Relaxed structures from a DFT study of a single Cu adatom on one layer of pseudomorphic Pd on Cu(111)

They can include metastable forms and reference structures, such as a clean host or a free molecule. Learned potentials proposed many of the starting structures, and made any amorphous part.

A clean slab (Cu48Pd16), relaxed in r2SCAN+rVV10 with the first 32 atoms held:
64
Lattice="10.0709 0 0 5.0354 8.7217 0 0 0 21.7" pbc="T T F"
Cu 1.259 0.727 2
Cu 3.777 0.727 2
Cu 6.294 0.727 2
Cu 8.812 0.727 2
Cu 2.518 2.907 2
Cu 5.035 2.907 2
Cu 7.553 2.907 2
Cu 10.071 2.907 2
Cu 3.777 5.088 2
Cu 6.294 5.088 2
Cu 8.812 5.088 2
Cu 11.33 5.088 2
Cu 5.035 7.268 2
Cu 7.553 7.268 2
Cu 10.071 7.268 2
Cu 12.589 7.268 2
Cu 2.518 1.454 4.056
Cu 5.035 1.454 4.056
Cu 7.553 1.454 4.056
Cu 10.071 1.454 4.056
Cu 3.777 3.634 4.056
Cu 6.294 3.634 4.056
Cu 8.812 3.634 4.056
Cu 11.33 3.634 4.056
Cu 5.035 5.814 4.056
Cu 7.553 5.814 4.056
Cu 10.071 5.814 4.056
Cu 12.589 5.814 4.056
Cu 6.294 7.995 4.056
Cu 8.812 7.995 4.056
Cu 11.33 7.995 4.056
Cu 13.848 7.995 4.056
Cu 0 0 6.096
Cu 2.518 0 6.096
Cu 5.035 0 6.096
Cu 7.553 0 6.096
Cu 1.259 2.18 6.096
Cu 3.777 2.18 6.096
Cu 6.294 2.18 6.096
Cu 8.812 2.18 6.096
Cu 2.518 4.361 6.096
Cu 5.035 4.361 6.096
Cu 7.553 4.361 6.096
Cu 10.071 4.361 6.096
Cu 3.777 6.541 6.096
Cu 6.294 6.541 6.096
Cu 8.812 6.541 6.096
Cu 11.33 6.541 6.096
Pd 1.259 0.727 8.279
Pd 3.777 0.727 8.279
Pd 6.294 0.727 8.279
Pd 8.812 0.727 8.279
Pd 2.518 2.907 8.279
Pd 5.035 2.907 8.279
Pd 7.553 2.907 8.279
Pd 10.071 2.907 8.279
Pd 3.777 5.088 8.279
Pd 6.294 5.088 8.279
Pd 8.812 5.088 8.279
Pd 11.33 5.088 8.279
Pd 5.035 7.268 8.279
Pd 7.553 7.268 8.279
Pd 10.071 7.268 8.279
Pd 12.589 7.268 8.279

A clean slab (Cu48Pd16), relaxed in PBEsol with the first 32 atoms held:
64
Lattice="10.08 0 0 5.04 8.7295 0 0 0 21.7195" pbc="T T F"
Cu 1.26 0.727 2.002
Cu 3.78 0.727 2.002
Cu 6.3 0.727 2.002
Cu 8.82 0.727 2.002
Cu 2.52 2.91 2.002
Cu 5.04 2.91 2.002
Cu 7.56 2.91 2.002
Cu 10.08 2.91 2.002
Cu 3.78 5.092 2.002
Cu 6.3 5.092 2.002
Cu 8.82 5.092 2.002
Cu 11.34 5.092 2.002
Cu 5.04 7.275 2.002
Cu 7.56 7.275 2.002
Cu 10.08 7.275 2.002
Cu 12.6 7.275 2.002
Cu 2.52 1.455 4.059
Cu 5.04 1.455 4.059
Cu 7.56 1.455 4.059
Cu 10.08 1.455 4.059
Cu 3.78 3.637 4.059
Cu 6.3 3.637 4.059
Cu 8.82 3.637 4.059
Cu 11.34 3.637 4.059
Cu 5.04 5.82 4.059
Cu 7.56 5.82 4.059
Cu 10.08 5.82 4.059
Cu 12.6 5.82 4.059
Cu 6.3 8.002 4.059
Cu 8.82 8.002 4.059
Cu 11.34 8.002 4.059
Cu 13.86 8.002 4.059
Cu 0 0 6.102
Cu 2.52 0 6.102
Cu 5.04 0 6.102
Cu 7.56 0 6.102
Cu 1.26 2.182 6.102
Cu 3.78 2.182 6.102
Cu 6.3 2.182 6.102
Cu 8.82 2.182 6.102
Cu 2.52 4.365 6.102
Cu 5.04 4.365 6.102
Cu 7.56 4.365 6.102
Cu 10.08 4.365 6.102
Cu 3.78 6.547 6.102
Cu 6.3 6.547 6.102
Cu 8.82 6.547 6.102
Cu 11.34 6.547 6.102
Pd 1.26 0.727 8.275
Pd 3.78 0.727 8.275
Pd 6.3 0.727 8.275
Pd 8.82 0.727 8.275
Pd 2.52 2.91 8.275
Pd 5.04 2.91 8.275
Pd 7.56 2.91 8.275
Pd 10.08 2.91 8.275
Pd 3.78 5.092 8.275
Pd 6.3 5.092 8.275
Pd 8.82 5.092 8.275
Pd 11.34 5.092 8.275
Pd 5.04 7.275 8.275
Pd 7.56 7.275 8.275
Pd 10.08 7.275 8.275
Pd 12.6 7.275 8.275

A clean slab (Cu48Pd16), relaxed in RPBE with the first 32 atoms held:
64
Lattice="10.3891 0 0 5.1946 8.9972 0 0 0 22.3857" pbc="T T F"
Cu 1.299 0.75 2.063
Cu 3.896 0.75 2.063
Cu 6.493 0.75 2.063
Cu 9.091 0.75 2.063
Cu 2.597 2.999 2.063
Cu 5.195 2.999 2.063
Cu 7.792 2.999 2.063
Cu 10.389 2.999 2.063
Cu 3.896 5.248 2.063
Cu 6.493 5.248 2.063
Cu 9.091 5.248 2.063
Cu 11.688 5.248 2.063
Cu 5.195 7.498 2.063
Cu 7.792 7.498 2.063
Cu 10.389 7.498 2.063
Cu 12.986 7.498 2.063
Cu 2.597 1.5 4.184
Cu 5.195 1.5 4.184
Cu 7.792 1.5 4.184
Cu 10.389 1.5 4.184
Cu 3.896 3.749 4.184
Cu 6.493 3.749 4.184
Cu 9.091 3.749 4.184
Cu 11.688 3.749 4.184
Cu 5.195 5.998 4.184
Cu 7.792 5.998 4.184
Cu 10.389 5.998 4.184
Cu 12.986 5.998 4.184
Cu 6.493 8.248 4.184
Cu 9.091 8.248 4.184
Cu 11.688 8.248 4.184
Cu 14.285 8.248 4.184
Cu 0 0 6.286
Cu 2.597 0 6.286
Cu 5.195 0 6.286
Cu 7.792 0 6.286
Cu 1.299 2.249 6.286
Cu 3.896 2.249 6.286
Cu 6.493 2.249 6.286
Cu 9.091 2.249 6.286
Cu 2.597 4.499 6.286
Cu 5.195 4.499 6.286
Cu 7.792 4.499 6.286
Cu 10.389 4.499 6.286
Cu 3.896 6.748 6.286
Cu 6.493 6.748 6.286
Cu 9.091 6.748 6.286
Cu 11.688 6.748 6.286
Pd 1.299 0.75 8.507
Pd 3.896 0.75 8.507
Pd 6.493 0.75 8.507
Pd 9.091 0.75 8.507
Pd 2.597 2.999 8.507
Pd 5.195 2.999 8.507
Pd 7.792 2.999 8.507
Pd 10.389 2.999 8.507
Pd 3.896 5.248 8.507
Pd 6.493 5.248 8.507
Pd 9.091 5.248 8.507
Pd 11.688 5.248 8.507
Pd 5.195 7.498 8.507
Pd 7.792 7.498 8.507
Pd 10.389 7.498 8.507
Pd 12.986 7.498 8.507
